Relaxed structures from a DFT study of Si on W's site at the top of the slip by 1/2[1-11] on (110) in W (Im-3m)

They can include metastable forms and reference structures, such as a clean host or a free molecule. Learned potentials proposed many of the starting structures, and made any amorphous part.

A guest at one site (SiW119), relaxed in r2SCAN with the slip held:
120
Lattice="7.3183 -5.1748 0 1.8296 10.3497 0 0.4574 -1.2937 22.5901" pbc="T T T"
W 5.489 -3.881 1.032
W 1.829 -1.293 1.032
W 4.575 -1.294 1.032
W 7.318 -1.294 1.032
W 0.914 1.294 1.033
W 3.659 1.293 1.031
W 6.403 1.294 1.033
W 2.745 3.882 1.031
W 5.488 3.881 1.032
W 8.233 3.881 1.031
W 1.829 6.469 1.031
W 4.575 6.469 1.034
W 7.319 -5.175 3.278
W 3.66 -2.587 3.278
W 6.403 -2.586 3.278
W 2.746 -0.001 3.278
W 5.488 0 3.278
W 8.235 -0.002 3.278
W 1.829 2.587 3.278
W 4.572 2.588 3.279
W 7.319 2.588 3.277
W 3.658 5.175 3.278
W 6.405 5.174 3.279
W 2.743 7.763 3.279
W 5.488 -3.883 5.52
W 1.832 -1.297 5.517
W 4.574 -1.294 5.532
W 7.316 -1.292 5.517
W 0.915 1.294 5.517
W 3.66 1.296 5.519
W 6.404 1.296 5.517
W 2.745 3.882 5.52
W 5.489 3.881 5.521
W 8.233 3.881 5.52
W 1.829 6.468 5.521
W 4.573 6.467 5.517
W 3.661 -2.591 7.749
W 5.487 0.004 7.749
W 7.322 -5.18 7.759
W 6.418 -2.596 7.763
W 2.729 0.009 7.764
W 8.231 0.002 7.755
W 1.825 2.593 7.758
W 4.577 2.585 7.757
W 7.319 2.587 7.758
W 3.659 5.176 7.757
W 6.4 5.176 7.756
W 2.746 7.761 7.755
Si 0.918 1.297 9.913
W 5.512 -3.874 9.99
W 1.831 -1.308 9.992
W 4.575 -1.293 9.971
W 7.316 -1.281 9.992
W 3.636 1.283 9.99
W 6.417 1.283 9.996
W 2.726 3.864 9.991
W 5.487 3.88 9.997
W 8.249 3.901 9.993
W 1.831 6.467 10.008
W 4.561 6.479 9.994
W 6.882 -3.851 12.32
W 2.262 1.263 12.321
W 3.2 -1.294 12.408
W 5.949 -1.293 12.411
W 5.025 1.304 12.418
W 7.765 1.295 12.433
W 1.383 3.926 12.447
W 4.116 3.883 12.425
W 6.863 3.879 12.426
W 3.212 6.469 12.43
W 5.954 6.458 12.417
W 2.276 9.01 12.449
W 5.043 -2.595 14.638
W 7.779 -2.595 14.639
W 1.37 0.007 14.638
W 4.104 0.008 14.638
W 3.194 2.59 14.647
W 7.784 5.173 14.646
W 6.856 0.001 14.666
W 5.942 2.589 14.662
W 8.691 2.585 14.669
W 2.287 5.176 14.668
W 5.034 5.175 14.661
W 4.122 7.761 14.666
W 6.862 -3.88 16.884
W 3.205 -1.293 16.886
W 5.943 -1.295 16.885
W 2.286 1.293 16.884
W 5.027 1.294 16.892
W 7.774 1.293 16.897
W 1.371 3.879 16.892
W 4.116 3.88 16.894
W 6.862 3.882 16.894
W 3.204 6.469 16.898
W 5.951 6.467 16.892
W 2.288 9.059 16.893
W 5.032 -2.587 19.133
W 7.774 -2.589 19.131
W 1.374 0.001 19.132
W 4.116 0 19.133
W 6.861 -0.001 19.133
W 3.201 2.588 19.134
W 5.945 2.587 19.134
W 8.691 2.588 19.136
W 2.286 5.174 19.136
W 5.032 5.176 19.134
W 7.777 5.175 19.134
W 4.117 7.763 19.134
W 6.861 -3.881 21.379
W 3.202 -1.293 21.381
W 5.946 -1.295 21.379
W 2.286 1.294 21.379
W 5.032 1.293 21.379
W 7.775 1.294 21.379
W 1.371 3.881 21.38
W 4.117 3.881 21.38
W 6.861 3.881 21.381
W 3.203 6.469 21.38
W 5.946 6.469 21.38
W 2.288 9.056 21.38

A guest at one site (SiW119), relaxed in r2SCAN with the slip held:
120
Lattice="7.3183 -5.1748 0 1.8296 10.3497 0 0.4574 -1.2937 22.5901" pbc="T T T"
W 5.488 -3.88 1.035
W 1.831 -1.295 1.034
W 4.573 -1.294 1.033
W 7.32 -1.296 1.035
W 0.914 1.293 1.035
W 3.657 1.295 1.035
W 6.403 1.293 1.032
W 2.745 3.882 1.032
W 5.491 3.88 1.035
W 8.233 3.882 1.034
W 1.828 6.471 1.035
W 4.575 6.469 1.033
W 7.319 -5.175 3.276
W 3.659 -2.587 3.293
W 6.402 -2.585 3.273
W 2.746 -0.002 3.274
W 5.491 0.002 3.275
W 8.232 0 3.278
W 1.828 2.584 3.283
W 4.573 2.587 3.279
W 7.319 2.591 3.283
W 3.658 5.173 3.275
W 6.402 5.176 3.274
W 2.747 7.76 3.273
W 5.504 -3.892 5.537
W 1.815 -1.283 5.538
W 4.574 -1.294 5.51
W 7.315 -1.291 5.515
W 0.918 1.296 5.508
W 3.663 1.29 5.515
W 6.4 1.289 5.515
W 2.748 3.886 5.515
W 5.484 3.885 5.515
W 8.231 3.879 5.508
W 1.832 6.466 5.515
W 4.573 6.469 5.511
Si 7.315 -5.177 7.734
W 3.659 -2.588 7.743
W 6.399 -2.575 7.744
W 2.755 0 7.744
W 5.494 0.001 7.75
W 8.234 0 7.75
W 1.819 2.575 7.74
W 4.574 2.588 7.748
W 7.329 2.6 7.74
W 6.392 5.175 7.744
W 2.75 7.751 7.745
W 3.654 5.173 7.75
W 5.497 -3.907 9.942
W 1.823 -1.27 9.944
W 4.567 -1.305 9.996
W 7.316 -1.3 9.984
W 0.904 1.298 9.984
W 3.661 1.29 9.98
W 6.401 1.299 9.986
W 2.748 3.876 9.988
W 5.486 3.885 9.983
W 8.244 3.879 9.985
W 1.829 6.477 9.983
W 4.581 6.478 9.998
W 6.862 -3.88 12.41
W 3.187 -1.298 12.402
W 5.947 -1.283 12.423
W 2.282 1.293 12.409
W 5.03 1.29 12.418
W 7.78 1.291 12.417
W 1.369 3.882 12.418
W 4.119 3.887 12.42
W 6.867 3.878 12.412
W 3.201 6.46 12.422
W 5.963 6.474 12.4
W 2.282 9.054 12.411
W 5.029 -2.586 14.656
W 7.775 -2.588 14.658
W 1.374 -0.002 14.654
W 4.116 0.002 14.659
W 6.862 0.001 14.662
W 3.201 2.586 14.659
W 5.947 2.589 14.659
W 8.692 2.589 14.659
W 2.286 5.173 14.663
W 5.031 5.173 14.66
W 7.774 5.177 14.655
W 4.119 7.76 14.656
W 6.86 -3.882 16.893
W 3.201 -1.294 16.894
W 5.946 -1.294 16.895
W 2.287 1.293 16.896
W 5.031 1.294 16.895
W 7.775 1.294 16.897
W 1.372 3.88 16.896
W 4.118 3.881 16.896
W 6.861 3.882 16.895
W 3.202 6.469 16.896
W 5.946 6.469 16.895
W 2.288 9.056 16.893
W 5.031 -2.588 19.137
W 7.775 -2.587 19.137
W 1.372 -0.001 19.136
W 4.117 0 19.136
W 6.861 0 19.136
W 3.202 2.586 19.136
W 5.945 2.588 19.138
W 8.69 2.588 19.137
W 2.288 5.174 19.137
W 5.031 5.175 19.136
W 7.777 5.175 19.136
W 4.116 7.763 19.137
W 6.861 -3.882 21.383
W 3.201 -1.293 21.382
W 5.945 -1.294 21.385
W 2.287 1.294 21.381
W 5.031 1.293 21.38
W 7.776 1.294 21.381
W 1.372 3.881 21.38
W 4.117 3.881 21.384
W 6.861 3.881 21.382
W 3.202 6.469 21.382
W 5.947 6.468 21.382
W 2.288 9.056 21.383

A guest at one site (SiW119), relaxed in r2SCAN with the slip held:
120
Lattice="7.3183 -5.1748 0 1.8296 10.3497 0 0.4574 -1.2937 22.5901" pbc="T T T"
W 5.487 -3.88 1.032
W 1.832 -1.294 1.031
W 4.574 -1.294 1.05
W 7.315 -1.293 1.031
W 0.915 1.294 1.033
W 3.661 1.293 1.031
W 6.406 1.296 1.032
W 2.742 3.877 1.041
W 5.489 3.881 1.035
W 8.235 3.885 1.041
W 1.829 6.468 1.035
W 4.572 6.466 1.032
W 7.314 -5.179 3.267
W 3.659 -2.586 3.27
W 6.421 -2.6 3.294
W 2.728 0.012 3.294
W 5.489 -0.001 3.27
W 8.23 0.001 3.277
W 1.833 2.591 3.266
W 4.577 2.584 3.277
W 7.314 2.583 3.276
W 3.663 5.18 3.276
W 6.4 5.179 3.277
W 2.748 7.762 3.277
W 5.478 -3.88 5.509
W 1.834 -1.299 5.51
W 4.574 -1.294 5.509
W 7.314 -1.289 5.511
Si 0.916 1.297 5.512
W 3.669 1.292 5.508
W 6.407 1.296 5.51
W 2.734 3.866 5.509
W 5.489 3.88 5.513
W 8.243 3.896 5.509
W 1.829 6.468 5.51
W 4.571 6.466 5.51
W 7.318 -5.175 7.748
W 3.659 -2.587 7.745
W 6.422 -2.602 7.718
W 2.726 0.013 7.718
W 5.489 0 7.745
W 8.229 0.001 7.738
W 1.83 2.587 7.747
W 4.577 2.582 7.738
W 7.317 2.583 7.741
W 3.66 5.18 7.741
W 6.4 5.18 7.739
W 2.748 7.762 7.738
W 5.488 -3.88 9.993
W 1.836 -1.29 9.983
W 4.575 -1.294 9.952
W 7.312 -1.297 9.983
W 0.915 1.293 9.985
W 3.661 1.291 9.992
W 6.405 1.295 9.986
W 2.743 3.876 9.966
W 5.487 3.882 9.972
W 8.234 3.886 9.965
W 1.829 6.468 9.982
W 4.573 6.468 9.987
W 6.861 -3.88 12.423
W 3.205 -1.292 12.413
W 5.941 -1.297 12.413
W 2.286 1.295 12.422
W 5.031 1.299 12.424
W 7.776 1.292 12.421
W 1.37 3.884 12.411
W 4.113 3.879 12.408
W 6.865 3.882 12.407
W 3.202 6.47 12.421
W 5.945 6.462 12.426
W 2.29 9.055 12.412
W 5.031 -2.586 14.663
W 7.774 -2.588 14.661
W 1.374 0 14.661
W 4.117 -0.001 14.662
W 6.861 -0.002 14.662
W 3.201 2.589 14.663
W 5.946 2.588 14.66
W 8.689 2.589 14.662
W 2.288 5.173 14.661
W 5.032 5.174 14.661
W 7.776 5.173 14.661
W 4.116 7.764 14.661
W 6.861 -3.881 16.897
W 3.202 -1.294 16.898
W 5.946 -1.293 16.897
W 2.286 1.294 16.897
W 5.032 1.293 16.898
W 7.776 1.294 16.896
W 1.371 3.882 16.899
W 4.117 3.88 16.896
W 6.86 3.882 16.899
W 3.203 6.468 16.898
W 5.946 6.468 16.897
W 2.287 9.056 16.897
W 5.032 -2.587 19.14
W 7.776 -2.587 19.14
W 1.372 0 19.14
W 4.116 0 19.14
W 6.861 0 19.142
W 3.202 2.588 19.138
W 5.946 2.587 19.137
W 8.69 2.587 19.138
W 2.287 5.175 19.136
W 5.031 5.175 19.142
W 7.776 5.174 19.139
W 4.116 7.762 19.14
W 6.86 -3.88 21.386
W 3.204 -1.294 21.385
W 5.945 -1.295 21.384
W 2.287 1.294 21.386
W 5.028 1.295 21.386
W 7.775 1.292 21.382
W 1.374 3.879 21.386
W 4.117 3.882 21.383
W 6.864 3.88 21.386
W 3.2 6.471 21.387
W 5.947 6.47 21.385
W 2.287 9.056 21.386

A guest at one site (SiW119), relaxed in r2SCAN with the slip held:
120
Lattice="7.3183 -5.1748 0 1.8296 10.3497 0 0.4574 -1.2937 22.5901" pbc="T T T"
W 4.574 -1.295 1.028
W 7.315 -1.293 1.034
W 0.918 1.298 1.026
W 3.661 1.29 1.034
W 6.399 1.289 1.032
W 2.749 3.886 1.032
W 5.487 3.884 1.033
W 8.231 3.878 1.026
W 1.832 6.467 1.034
W 4.574 6.469 1.028
W 5.505 -3.893 1.053
W 1.813 -1.282 1.054
Si 7.318 -5.178 3.276
W 3.659 -2.587 3.271
W 6.4 -2.582 3.271
W 2.755 -0.002 3.269
W 5.491 0.003 3.271
W 8.233 0 3.271
W 1.819 2.571 3.271
W 4.574 2.588 3.271
W 7.329 2.604 3.271
W 3.656 5.172 3.271
W 6.393 5.178 3.27
W 2.748 7.756 3.271
W 5.505 -3.892 5.486
W 1.813 -1.282 5.486
W 4.575 -1.295 5.51
W 7.315 -1.294 5.504
W 0.919 1.298 5.512
W 3.661 1.291 5.504
W 6.4 1.289 5.505
W 2.748 3.886 5.506
W 5.487 3.884 5.504
W 8.228 3.878 5.512
W 1.833 6.468 5.504
W 4.573 6.469 5.511
W 7.319 -5.175 7.738
W 3.66 -2.588 7.722
W 6.402 -2.586 7.743
W 2.746 -0.003 7.743
W 5.489 0.002 7.738
W 8.233 0 7.738
W 1.829 2.584 7.731
W 4.574 2.588 7.738
W 7.32 2.59 7.732
W 3.658 5.174 7.739
W 6.401 5.178 7.742
W 2.746 7.761 7.744
W 5.488 -3.882 9.978
W 1.831 -1.295 9.977
W 4.574 -1.296 9.985
W 7.319 -1.295 9.976
W 0.914 1.294 9.98
W 3.656 1.297 9.978
W 6.403 1.294 9.985
W 2.744 3.883 9.984
W 5.492 3.878 9.978
W 8.234 3.879 9.979
W 1.829 6.471 9.979
W 4.575 6.471 9.985
W 6.861 -3.88 12.418
W 3.2 -1.294 12.42
W 5.946 -1.292 12.417
W 2.288 1.292 12.42
W 5.032 1.291 12.419
W 7.776 1.293 12.422
W 1.373 3.879 12.419
W 4.116 3.883 12.419
W 6.859 3.882 12.418
W 3.202 6.468 12.419
W 5.947 6.47 12.42
W 2.287 9.057 12.418
W 5.031 -2.588 14.664
W 7.775 -2.586 14.664
W 1.371 0 14.663
W 4.117 0 14.664
W 6.861 0 14.661
W 3.202 2.587 14.662
W 5.945 2.588 14.665
W 8.69 2.587 14.663
W 2.288 5.175 14.664
W 5.032 5.175 14.663
W 7.776 5.175 14.663
W 4.117 7.762 14.664
W 6.861 -3.881 16.901
W 3.2 -1.293 16.9
W 5.946 -1.294 16.902
W 2.287 1.294 16.899
W 5.032 1.293 16.898
W 7.776 1.293 16.899
W 1.373 3.88 16.897
W 4.116 3.882 16.902
W 6.862 3.88 16.9
W 3.201 6.469 16.9
W 5.946 6.468 16.901
W 2.287 9.056 16.901
W 5.031 -2.588 19.141
W 7.777 -2.589 19.143
W 1.371 -0.001 19.143
W 4.114 0.001 19.143
W 6.861 0 19.14
W 3.202 2.588 19.14
W 5.949 2.587 19.143
W 8.691 2.587 19.143
W 2.286 5.178 19.143
W 5.032 5.175 19.141
W 7.775 5.175 19.142
W 4.118 7.761 19.142
W 6.858 -3.88 21.382
W 3.204 -1.296 21.383
W 5.948 -1.292 21.384
W 2.285 1.291 21.39
W 5.031 1.294 21.387
W 7.778 1.297 21.39
W 1.372 3.881 21.387
W 4.115 3.879 21.384
W 6.859 3.883 21.383
W 3.204 6.467 21.383
W 5.946 6.469 21.402
W 2.287 9.056 21.385

A guest at one site (SiW119), relaxed in r2SCAN with the slip held:
120
Lattice="7.3183 -5.1748 0 1.8296 10.3497 0 0.4574 -1.2937 22.5901" pbc="T T T"
W 5.478 -3.88 1.028
W 1.833 -1.3 1.028
W 4.574 -1.294 1.028
W 7.314 -1.287 1.029
Si 0.916 1.298 1.025
W 3.669 1.291 1.027
W 6.406 1.296 1.028
W 2.733 3.864 1.028
W 5.488 3.88 1.028
W 8.245 3.897 1.028
W 1.829 6.468 1.028
W 4.572 6.466 1.028
W 6.42 -2.599 3.248
W 2.727 0.011 3.248
W 7.315 -5.179 3.273
W 3.659 -2.586 3.271
W 5.489 0 3.271
W 8.23 0.001 3.266
W 1.833 2.59 3.272
W 4.577 2.584 3.265
W 7.315 2.583 3.267
W 3.663 5.179 3.267
W 6.401 5.178 3.265
W 2.747 7.762 3.265
W 5.487 -3.879 5.507
W 1.831 -1.294 5.507
W 4.574 -1.294 5.489
W 7.317 -1.293 5.507
W 0.914 1.294 5.505
W 3.661 1.292 5.506
W 6.405 1.296 5.505
W 2.742 3.878 5.499
W 5.489 3.881 5.503
W 8.236 3.884 5.498
W 1.83 6.468 5.504
W 4.573 6.466 5.505
W 7.318 -5.174 7.738
W 3.66 -2.586 7.74
W 6.401 -2.587 7.739
W 2.746 -0.001 7.738
W 5.488 -0.001 7.74
W 8.234 -0.003 7.737
W 1.83 2.588 7.738
W 4.571 2.588 7.736
W 7.318 2.587 7.741
W 3.66 5.176 7.742
W 6.406 5.173 7.737
W 2.743 7.764 7.737
W 5.489 -3.882 9.983
W 1.829 -1.294 9.983
W 4.573 -1.293 9.982
W 7.319 -1.292 9.984
W 0.915 1.292 9.982
W 3.659 1.294 9.983
W 6.404 1.296 9.978
W 2.745 3.879 9.985
W 5.49 3.883 9.987
W 8.232 3.881 9.986
W 1.829 6.469 9.986
W 4.574 6.467 9.979
W 6.861 -3.879 12.422
W 3.202 -1.295 12.421
W 5.946 -1.295 12.422
W 2.287 1.295 12.422
W 5.033 1.294 12.421
W 7.777 1.291 12.421
W 1.372 3.882 12.424
W 4.116 3.882 12.422
W 6.861 3.881 12.426
W 3.201 6.47 12.424
W 5.945 6.467 12.42
W 2.286 9.056 12.423
W 5.031 -2.587 14.668
W 7.776 -2.588 14.667
W 1.372 0 14.667
W 4.116 0.001 14.665
W 6.86 0 14.669
W 3.202 2.588 14.666
W 5.946 2.587 14.664
W 8.69 2.587 14.667
W 2.287 5.176 14.664
W 5.031 5.175 14.67
W 7.776 5.175 14.666
W 4.117 7.762 14.666
W 6.86 -3.881 16.904
W 3.203 -1.294 16.903
W 5.945 -1.294 16.902
W 2.287 1.293 16.903
W 5.029 1.295 16.904
W 7.775 1.293 16.9
W 1.373 3.878 16.904
W 4.117 3.882 16.901
W 6.863 3.88 16.905
W 3.201 6.471 16.905
W 5.947 6.47 16.902
W 2.287 9.056 16.903
W 7.774 -2.586 19.14
W 1.372 0 19.142
W 4.118 -0.002 19.139
W 6.863 0.003 19.141
W 3.198 2.584 19.148
W 5.946 2.587 19.144
W 8.694 2.592 19.149
W 2.287 5.175 19.144
W 5.029 5.172 19.142
W 7.774 5.177 19.14
W 4.118 7.761 19.14
W 5.031 -2.587 19.158
W 6.879 -3.894 21.403
W 3.185 -1.282 21.404
W 5.946 -1.294 21.379
W 2.29 1.298 21.376
W 5.034 1.291 21.385
W 7.771 1.289 21.384
W 1.369 3.882 21.385
W 4.121 3.886 21.384
W 6.859 3.884 21.386
W 3.205 6.468 21.385
W 5.946 6.47 21.379
W 2.283 9.05 21.377
